Relaxed structures from a DFT study of Ruddlesden-Popper Ca3Zr2O7; (001) film at +2% biaxial strain

They can include metastable forms, forms that only their symmetry keeps from distorting, and reference structures, such as a clean host or a free molecule. Many lattices were held, and may come from another functional. Learned potentials proposed many of the starting structures, and made any amorphous part.

A crystal, started in the Ruddlesden–Popper n = 2 structure (Ca3Zr2O7), relaxed in PBEsol while clamped as a (001) film:
{"group": "Cmc2_1", "cell": {"a": 19.405, "b": 5.803, "c": 5.803}, "sites": [["Ca", "4a", 0, 0.2581, 0.451], ["Ca", "8b", 0.1919, 0.267, 0.5482], ["O", "4a", 0, 0.141, 0.0357], ["O", "8b", 0.0801, 0.451, 0.6929], ["O", "8b", 0.1236, 0.0488, 0.2928], ["O", "8b", 0.2024, 0.3521, 0.9478], ["Zr", "8b", 0.1024, 0.248, 0.9993]]}

A crystal, started in the Ruddlesden–Popper n = 2 structure (Ca3Zr2O7), relaxed in r2SCAN+rVV10 while clamped as a (001) film:
{"group": "Cmc2_1", "cell": {"a": 19.45, "b": 5.814, "c": 5.814}, "sites": [["Ca", "4a", 0, 0.2588, 0.4503], ["Ca", "8b", 0.192, 0.266, 0.5482], ["O", "4a", 0, 0.1409, 0.0354], ["O", "8b", 0.08, 0.4515, 0.6938], ["O", "8b", 0.1236, 0.0485, 0.2922], ["O", "8b", 0.2023, 0.3521, 0.9483], ["Zr", "8b", 0.1024, 0.248, 0.9989]]}

A crystal, started in the Ruddlesden–Popper n = 2 structure (Ca3Zr2O7), relaxed in LDA while clamped as a (001) film:
{"group": "Cmc2_1", "cell": {"a": 19.181, "b": 5.75, "c": 5.75}, "sites": [["Ca", "4a", 0, 0.2594, 0.4487], ["Ca", "8b", 0.1922, 0.2658, 0.5496], ["O", "4a", 0, 0.1371, 0.0384], ["O", "8b", 0.0795, 0.4505, 0.6928], ["O", "8b", 0.1244, 0.049, 0.2934], ["O", "8b", 0.2027, 0.3554, 0.946], ["Zr", "8b", 0.1025, 0.2479, 0.9989]]}
